Relaxed structures: R3c ZnSnO3(11-20) on I-42d CuInS2(110)

2 cells of ZnSnO3(11-20) on 2 of CuInS2(110), with [2-201] along [1-10]; the film is strained by +4.7% and −3.2% in the plane and −0.9% along its normal. The learned potential PET-MAD placed the film on the substrate, for up to three pairs of terminations. DFT then relaxed up to 6 Å on each side of the interface, with the rest of the substrate held and the rest of the film rigid, and the same atoms of each slab alone.

The interface (24 Cu, 24 In, 84 O, 48 S, 28 Sn and 28 Zn atoms), relaxed in r2SCAN+rVV10:
236
Lattice="4.4591 6.3681 0 -9.0945 6.3681 0 0 0 53.76" pbc="T T F"
S 1.046 3.769 6.516
S -1.272 10.137 6.516
S -1.075 0.843 6.64
S -3.393 7.211 6.64
In -5.427 5.997 7.248
In 1.35 5.997 7.248
Cu -0.854 2.984 7.316
Cu -3.172 9.352 7.316
Cu -4.719 3.312 8.498
Cu 2.058 3.312 8.498
S -2.435 3.916 8.585
S -4.753 10.284 8.585
In -9.027 6.399 8.665
In -2.251 6.399 8.665
S -6.765 7.344 8.805
S 0.012 7.344 8.805
S -5.639 4.064 10.49
S 1.138 4.064 10.49
In -1.183 3.179 10.6
Cu -5.688 6.367 10.6
Cu 1.089 6.367 10.6
In -3.501 9.547 10.6
S -3.504 7.072 10.725
S 3.273 7.072 10.725
S -6.908 7.072 12.436
S -0.131 7.072 12.436
Cu 0 0 12.549
In -4.547 3.184 12.549
In 2.229 3.184 12.549
Cu -2.318 6.368 12.549
S -2.231 4.072 12.662
S -4.549 10.441 12.662
S -1.072 0.888 14.38
S -3.39 7.256 14.38
Cu -1.159 3.184 14.493
In -5.706 6.368 14.493
In 1.071 6.368 14.493
Cu -3.477 9.552 14.493
S 1.028 3.888 14.606
S -1.29 10.256 14.606
S -2.36 3.888 16.323
S -4.678 10.256 16.323
In 0 0 16.436
Cu -4.547 3.184 16.436
Cu 2.23 3.184 16.436
In -2.318 6.368 16.436
S -6.778 7.256 16.549
S -0.001 7.257 16.549
S -5.619 4.072 18.267
S 1.157 4.073 18.267
In -1.159 3.184 18.38
Cu -5.706 6.368 18.38
Cu 1.071 6.368 18.38
In -3.477 9.552 18.38
S -3.519 7.072 18.493
S 3.257 7.072 18.493
S -6.908 7.072 20.21
S -0.131 7.072 20.21
Cu 0 0 20.323
In -4.547 3.184 20.323
In 2.23 3.184 20.323
Cu -2.318 6.368 20.323
S -2.231 4.072 20.436
S -4.549 10.441 20.436
S -1.072 0.888 22.154
S -3.39 7.256 22.154
Cu -1.159 3.184 22.267
In -5.706 6.368 22.267
In 1.071 6.368 22.267
Cu -3.477 9.552 22.267
S 1.028 3.888 22.38
S -1.29 10.256 22.38
S -2.435 3.97 24.012
Cu 2.278 3.281 24.219
Cu -0.089 9.451 24.154
S -4.59 10.155 24.197
In -4.63 12.612 24.172
In -2.33 6.46 24.255
S -6.837 7.327 24.267
S 0.033 7.2 24.376
In -1.017 3.116 25.806
S -5.66 4.12 25.865
Cu -5.602 6.388 25.891
S 1.189 4.135 26.071
S 3.214 7.087 26.147
Cu 1.007 6.428 26.385
S -3.507 7.083 26.361
In -3.45 9.594 26.447
Cu 0.148 0.424 27.83
In -4.419 3.447 27.84
Cu -2.141 6.034 27.814
In -6.77 9.083 27.77
S -1.975 3.781 27.991
S -6.644 6.64 28.001
S -0.313 7.408 27.981
S -4.953 10.84 27.992
O 0.032 1.053 29.729
O -3.311 8.986 29.707
O -4.547 4.179 29.767
O 1.325 5.757 29.84
O -6.591 9.054 29.883
O -2.024 5.854 29.959
Sn -0.194 6.889 30.516
Zn 2.846 6.872 30.517
Sn -7.19 7.077 30.527
Sn -2.592 3.953 30.594
Zn -3.43 7.184 30.555
Zn -1.724 9.918 30.611
Sn -4.755 10.098 30.558
Zn 1.113 3.979 30.673
O 1.236 8.422 31.043
O -3.383 11.58 31.104
O -5.195 6.751 31.435
O -0.653 3.577 31.484
O -1.707 7.913 31.486
O 2.8 4.519 31.625
O -7.512 8.108 32.244
O -2.959 4.913 32.309
O 0.339 6.206 32.41
O -4.185 9.318 32.388
O 3.103 7.13 32.491
O -1.464 10.357 32.53
Zn 1.138 8.224 33.13
Zn -5.721 8.295 33.139
Sn -0.134 2.255 33.165
Zn -1.127 5.084 33.17
Sn -4.683 5.474 33.166
Zn -3.4 11.415 33.16
Sn 2.154 5.436 33.277
Sn -2.389 8.608 33.271
O 0.844 3.982 33.92
O -3.669 7.157 33.925
O -1.885 2.984 34.017
O -6.43 6.212 34.008
O -0.594 8.281 34.208
O -5.138 11.47 34.219
O 1.637 6.668 34.824
O -2.912 9.854 34.817
O 0.405 1.431 34.96
O -4.143 4.615 34.96
O -1.426 5.602 35.049
O -5.973 8.786 35.049
Zn 1.179 3.498 35.822
Sn -2.365 3.849 35.806
Zn -3.368 6.682 35.822
Zn 3.407 6.685 35.774
Sn -6.912 7.033 35.806
Sn -0.137 7.035 35.791
Zn -1.14 9.869 35.774
Sn -4.685 10.219 35.791
O 0.805 8.785 36.546
O -3.742 11.97 36.546
O 2.634 4.619 36.633
O -1.914 7.803 36.633
O -0.595 3.511 36.819
O -5.143 6.695 36.819
O -2.87 5.104 37.386
O -7.417 8.288 37.386
O 0.36 6.207 37.57
O -4.187 9.391 37.57
O 3.077 7.194 37.659
O -1.47 10.378 37.659
Sn -0.093 2.258 38.4
Zn -1.096 5.093 38.384
Sn -4.641 5.442 38.4
Sn 2.138 5.441 38.416
Zn -5.644 8.277 38.384
Zn 1.135 8.274 38.432
Sn -2.409 8.625 38.416
Zn -3.412 11.458 38.432
O -1.87 3.027 39.242
O 0.849 4.009 39.156
O -6.417 6.211 39.242
O -3.698 7.193 39.156
O -0.64 8.287 39.429
O -5.187 11.471 39.429
O 1.633 6.696 39.996
O -2.914 9.88 39.996
O 0.405 1.431 40.18
O -4.143 4.615 40.18
O -1.426 5.602 40.269
O -5.973 8.786 40.269
Zn 1.179 3.498 41.041
Sn -2.365 3.849 41.026
Zn -3.368 6.682 41.041
Zn 3.407 6.685 40.994
Sn -6.912 7.033 41.026
Sn -0.137 7.035 41.01
Zn -1.14 9.869 40.994
Sn -4.685 10.219 41.01
O 0.805 8.785 41.766
O -3.742 11.97 41.766
O 2.634 4.619 41.852
O -1.914 7.803 41.852
O -0.595 3.511 42.039
O -5.143 6.695 42.039
O -2.871 5.107 42.608
O -7.418 8.291 42.608
O 0.359 6.199 42.791
O -4.188 9.383 42.791
O 3.069 7.207 42.888
O -1.478 10.391 42.888
Zn -1.092 5.062 43.596
Sn 2.117 5.445 43.631
Zn -5.639 8.246 43.596
Zn 1.17 8.274 43.611
Sn -2.43 8.629 43.631
Zn -3.377 11.458 43.611
Sn -0.06 2.25 43.665
Sn -4.608 5.434 43.665
O -1.861 3.025 44.389
O 0.868 4.001 44.395
O -6.408 6.209 44.389
O -3.68 7.185 44.395
O -0.624 8.316 44.511
O -5.172 11.5 44.511
O 1.607 6.709 45.288
O -2.94 9.893 45.288
O 0.424 1.422 45.488
O -4.123 4.606 45.488
O -1.348 5.531 45.503
O -5.895 8.715 45.503
Sn -0.267 7.131 46.13
Sn -4.814 10.315 46.13
Sn -2.345 3.732 46.21
Zn 3.427 6.574 46.243
Sn -6.892 6.916 46.21
Zn -1.121 9.758 46.243
Zn 0.924 3.863 46.422
Zn -3.623 7.047 46.422
O 0.659 8.815 46.942
O -3.888 11.999 46.942
O 2.607 4.696 46.959
O -1.94 7.88 46.959
O -0.727 3.425 47.257
O -5.274 6.609 47.257

The strained slab of R3c ZnSnO3(11-20) alone (84 O, 28 Sn and 28 Zn atoms), relaxed in r2SCAN+rVV10:
140
Lattice="4.4591 6.3681 0 -9.0945 6.3681 0 0 0 30.72" pbc="T T F"
O 1.222 5.879 6.586
O -3.326 9.063 6.586
O 0.107 1.082 6.651
O -4.441 4.266 6.651
O -1.904 5.801 6.754
O -6.452 8.986 6.755
Zn 1.146 3.947 7.295
Zn -3.4 7.131 7.295
Zn 2.905 6.827 7.357
Zn -1.642 10.011 7.357
Sn -2.675 3.986 7.476
Sn -0.234 6.807 7.535
Sn -7.223 7.17 7.476
Sn -4.781 9.991 7.535
O 1.188 8.393 7.931
O -3.359 11.577 7.931
O -0.645 3.591 8.279
O 2.78 4.693 8.331
O -5.192 6.775 8.279
O -1.767 7.878 8.331
O -2.919 4.969 9.2
O -7.467 8.154 9.2
O 0.347 6.174 9.35
O 3.094 7.158 9.373
O -4.2 9.358 9.35
O -1.454 10.342 9.373
Sn -0.123 2.272 10.024
Sn -4.671 5.456 10.024
Zn 1.176 8.223 10.009
Zn -3.371 11.407 10.009
Zn -1.119 5.038 10.072
Sn 2.174 5.426 10.132
Zn -5.667 8.223 10.072
Sn -2.373 8.61 10.132
O 0.864 3.986 10.794
O -3.683 7.17 10.794
O -1.865 3.018 10.88
O -6.412 6.202 10.88
O -0.58 8.278 11.068
O -5.127 11.462 11.068
O 1.65 6.668 11.694
O -2.897 9.853 11.694
O 0.411 1.436 11.836
O -4.137 4.62 11.836
O -1.42 5.607 11.925
O -5.967 8.791 11.925
Zn 3.413 6.69 12.649
Zn -1.134 9.874 12.649
Zn 1.185 3.503 12.697
Sn -2.359 3.854 12.681
Zn -3.362 6.687 12.697
Sn -6.906 7.038 12.681
Sn -0.131 7.039 12.666
Sn -4.679 10.223 12.666
O 0.811 8.79 13.421
O -3.736 11.974 13.421
O 2.64 4.624 13.508
O -1.908 7.808 13.508
O -0.589 3.516 13.694
O -5.137 6.7 13.694
O -2.864 5.109 14.262
O -7.411 8.293 14.262
O 0.367 6.212 14.445
O -4.181 9.396 14.445
O 3.083 7.199 14.534
O -1.464 10.383 14.534
Sn -0.087 2.263 15.275
Zn -1.09 5.098 15.259
Sn -4.634 5.447 15.275
Sn 2.144 5.446 15.291
Zn -5.637 8.282 15.259
Zn 1.141 8.279 15.307
Sn -2.403 8.63 15.291
Zn -3.406 11.463 15.307
O 0.855 4.014 16.031
O -3.692 7.198 16.031
O -1.864 3.032 16.117
O -6.411 6.216 16.117
O -0.633 8.292 16.304
O -5.181 11.476 16.304
O 1.639 6.701 16.871
O -2.908 9.885 16.871
O 0.411 1.436 17.055
O -4.137 4.62 17.055
O -1.42 5.607 17.144
O -5.967 8.791 17.144
Zn 1.185 3.503 17.917
Sn -2.359 3.854 17.901
Zn -3.362 6.687 17.917
Zn 3.413 6.69 17.869
Sn -6.906 7.038 17.901
Sn -0.131 7.039 17.885
Zn -1.134 9.874 17.869
Sn -4.679 10.223 17.885
O 0.811 8.79 18.641
O -3.736 11.974 18.641
O 2.64 4.624 18.727
O -1.908 7.808 18.727
O -0.589 3.516 18.914
O -5.137 6.7 18.914
O -2.865 5.112 19.483
O -7.412 8.296 19.483
O 0.365 6.204 19.666
O -4.182 9.388 19.666
O 3.075 7.212 19.763
O -1.472 10.396 19.763
Sn -0.054 2.255 20.54
Zn -1.086 5.067 20.471
Sn -4.602 5.439 20.54
Sn 2.123 5.45 20.506
Zn -5.633 8.251 20.471
Zn 1.176 8.279 20.486
Sn -2.424 8.634 20.506
Zn -3.371 11.463 20.486
O -1.855 3.03 21.264
O 0.874 4.006 21.27
O -6.402 6.214 21.264
O -3.674 7.19 21.27
O -0.618 8.32 21.386
O -5.166 11.505 21.386
O 1.613 6.714 22.163
O -2.934 9.898 22.163
O 0.43 1.427 22.363
O -4.117 4.611 22.363
O -1.342 5.536 22.378
O -5.889 8.72 22.378
Sn -0.261 7.136 23.005
Sn -4.808 10.32 23.005
Sn -2.338 3.737 23.085
Zn 3.433 6.579 23.118
Sn -6.886 6.921 23.085
Zn -1.115 9.763 23.118
Zn 0.93 3.868 23.297
Zn -3.617 7.052 23.297
O 2.614 4.701 23.834
O -1.934 7.885 23.834
O 0.665 8.82 23.817
O -3.882 12.004 23.817
O -0.721 3.43 24.133
O -5.268 6.614 24.133
